Relaxed crystal structures

PrZr3F15 (R3m), relaxed in PBE:
{"group": "R3m", "cell": {"a": 12.495, "c": 6.228}, "sites": [["Pr", "3a", 0, 0, 0], ["Zr", "9b", 0.1437, 0.8563, 0.4957], ["F", "9b", 0.0748, 0.9252, 0.284], ["F", "9b", 0.079, 0.921, 0.7333], ["F", "9b", 0.2196, 0.7804, 0.6763], ["F", "18c", 0.0803, 0.3747, 0.2751]]}

BaZrF6 (Cmme), relaxed in PBE:
{"group": "Cmme", "cell": {"a": 7.768, "b": 11.44, "c": 5.596}, "sites": [["Zr", "4a", 0.25, 0, 0], ["Ba", "4g", 0, 0.25, 0.4463], ["F", "8m", 0, 0.0715, 0.1485], ["F", "16o", 0.307, 0.1245, 0.2501]]}

SrZrF6 (Fm-3m), relaxed in PBE:
{"group": "Fm-3m", "cell": {"a": 8.93}, "sites": [["Zr", "4a", 0, 0, 0], ["Sr", "4b", 0.5, 0.5, 0.5], ["F", "24e", 0.2271, 0, 0]]}

KPrZr2F12 (R-3m), relaxed in PBE:
{"group": "R-3m", "cell": {"a": 6.26, "c": 32.589}, "sites": [["Pr", "3a", 0, 0, 0], ["K", "3b", 0, 0, 0.5], ["Zr", "6c", 0, 0, 0.2532], ["F", "18h", 0.82, 0.18, 0.0393], ["F", "18h", 0.5134, 0.4866, 0.1115]]}

RbZr2F9 (P-3m1), relaxed in PBE:
{"group": "P-3m1", "cell": {"a": 6.04, "c": 8.83}, "sites": [["Rb", "1a", 0, 0, 0], ["Zr", "2d", "1/3", "2/3", 0.3563], ["F", "3f", 0.5, 0, 0.5], ["F", "6i", 0.1777, 0.8223, 0.2366]]}

ZrF4 (Im-3m), relaxed in PBE:
{"group": "Im-3m", "cell": {"a": 8.432}, "sites": [["Zr", "6b", 0, 0.5, 0.5], ["F", "12d", 0.25, 0, 0.5], ["F", "12e", 0.2722, 0, 0]]}

KZr2F9 (P-3m1), relaxed in PBE:
{"group": "P-3m1", "cell": {"a": 6.011, "c": 8.459}, "sites": [["K", "1a", 0, 0, 0], ["Zr", "2d", "1/3", "2/3", 0.3489], ["F", "3f", 0.5, 0, 0.5], ["F", "6i", 0.1765, 0.8235, 0.2248]]}

PrTmF6 (Fm-3m), relaxed in PBE:
{"group": "Fm-3m", "cell": {"a": 8.955}, "sites": [["Tm", "4a", 0, 0, 0], ["Pr", "4b", 0.5, 0.5, 0.5], ["F", "24e", 0.2402, 0, 0]]}

InZr2F9 (P-3m1), relaxed in PBE:
{"group": "P-3m1", "cell": {"a": 5.983, "c": 8.814}, "sites": [["In", "1a", 0, 0, 0], ["Zr", "2d", "1/3", "2/3", 0.3542], ["F", "3f", 0.5, 0, 0.5], ["F", "6i", 0.1753, 0.8247, 0.2355]]}

InZr2F9 (P321), relaxed in PBE:
{"group": "P321", "cell": {"a": 5.767, "c": 8.854}, "sites": [["In", "1a", 0, 0, 0], ["Zr", "2d", "1/3", "2/3", 0.3506], ["F", "3f", 0.4483, 0, 0.5], ["F", "6g", 0.0865, 0.7318, 0.2327]]}

RbZr2F9 (P321), relaxed in PBE:
{"group": "P321", "cell": {"a": 5.814, "c": 8.897}, "sites": [["Rb", "1a", 0, 0, 0], ["Zr", "2d", "1/3", "2/3", 0.3527], ["F", "3f", 0.4491, 0, 0.5], ["F", "6g", 0.0891, 0.7295, 0.2341]]}

CsZr2F9 (P321), relaxed in PBE:
{"group": "P321", "cell": {"a": 5.808, "c": 9.323}, "sites": [["Cs", "1a", 0, 0, 0], ["Zr", "2d", "1/3", "2/3", 0.3595], ["F", "3f", 0.4457, 0, 0.5], ["F", "6g", 0.0828, 0.7196, 0.2457]]}
